Relaxed crystal structures

CaZn3O4 (Pmn21), relaxed in r2SCAN:
{"group": "Pmn2_1", "cell": {"a": 6.746, "b": 5.81, "c": 5.298}, "sites": [["Ca", "2a", 0, 0.8362, 0], ["Zn", "2a", 0, 0.1838, 0.5092], ["Zn", "4b", 0.2518, 0.3375, 0.0064], ["O", "4b", 0.2703, 0.6523, 0.8768], ["O", "2a", 0, 0.204, 0.8815], ["O", "2a", 0, 0.8443, 0.4358]]}

CaZn3O4 (Pmn21), relaxed in r2SCAN:
{"group": "Pmn2_1", "cell": {"a": 3.404, "b": 11.884, "c": 5.068}, "sites": [["Ca", "2a", 0, 0.0588, 0.98], ["Zn", "2a", 0, 0.2253, 0.4946], ["Zn", "2a", 0, 0.6874, 0.4922], ["Zn", "2a", 0, 0.5419, -0.0092], ["O", "2a", 0, 0.0593, 0.4446], ["O", "2a", 0, 0.242, 0.8857], ["O", "2a", 0, 0.7025, 0.8833], ["O", "2a", 0, 0.5287, 0.3812]]}

CdZnO2 (Pmn21), relaxed in r2SCAN:
{"group": "Pmn2_1", "cell": {"a": 3.392, "b": 6.128, "c": 5.285}, "sites": [["Cd", "2a", 0, 0.103, 0], ["Zn", "2a", 0, 0.4202, 0.507], ["O", "2a", 0, 0.1104, 0.4223], ["O", "2a", 0, 0.4457, 0.8831]]}

CdZnO2 (Pmc21), relaxed in r2SCAN:
{"group": "Pmc2_1", "cell": {"a": 3.42, "b": 12.371, "c": 5.15}, "sites": [["Cd", "2a", 0, 0.0883, -0.0031], ["Cd", "2b", 0.5, 0.1915, 0.5], ["Zn", "2b", 0.5, 0.3513, 0.0116], ["Zn", "2a", 0, 0.4285, 0.5148], ["O", "2a", 0, 0.0848, 0.4418], ["O", "2b", 0.5, 0.1961, 0.9394], ["O", "2b", 0.5, 0.3628, 0.3988], ["O", "2a", 0, 0.419, 0.8992]]}

CdZnO2 (Pmc21), relaxed in r2SCAN:
{"group": "Pmc2_1", "cell": {"a": 10.69, "b": 5.846, "c": 5.252}, "sites": [["Cd", "2a", 0, 0.3166, 0], ["Cd", "4c", 0.1863, 0.8205, 0.0045], ["Zn", "4c", 0.353, 0.3355, 0.0145], ["Zn", "2b", 0.5, 0.8353, 0.0165], ["O", "2a", 0, 0.3105, 0.4312], ["O", "4c", 0.1908, 0.8073, 0.4334], ["O", "4c", 0.3584, 0.3473, 0.391], ["O", "2b", 0.5, 0.8438, 0.395]]}

ZnMnO2 (Pmn21), relaxed in r2SCAN:
{"group": "Pmn2_1", "cell": {"a": 3.245, "b": 5.776, "c": 5.292}, "sites": [["Mn", "2a", 0, 0.0868, 0], ["Zn", "2a", 0, 0.42, 0.4995], ["O", "2a", 0, 0.0949, 0.3869], ["O", "2a", 0, 0.4226, 0.874]]}

CdZnO2 (P3m1), relaxed in r2SCAN:
{"group": "P3m1", "cell": {"a": 3.309, "c": 5.416}, "sites": [["Cd", "1a", 0, 0, 0], ["O", "1b", "1/3", "2/3", 0.8081], ["O", "1c", "2/3", "1/3", 0.3138], ["Zn", "1b", "1/3", "2/3", 0.4605]]}
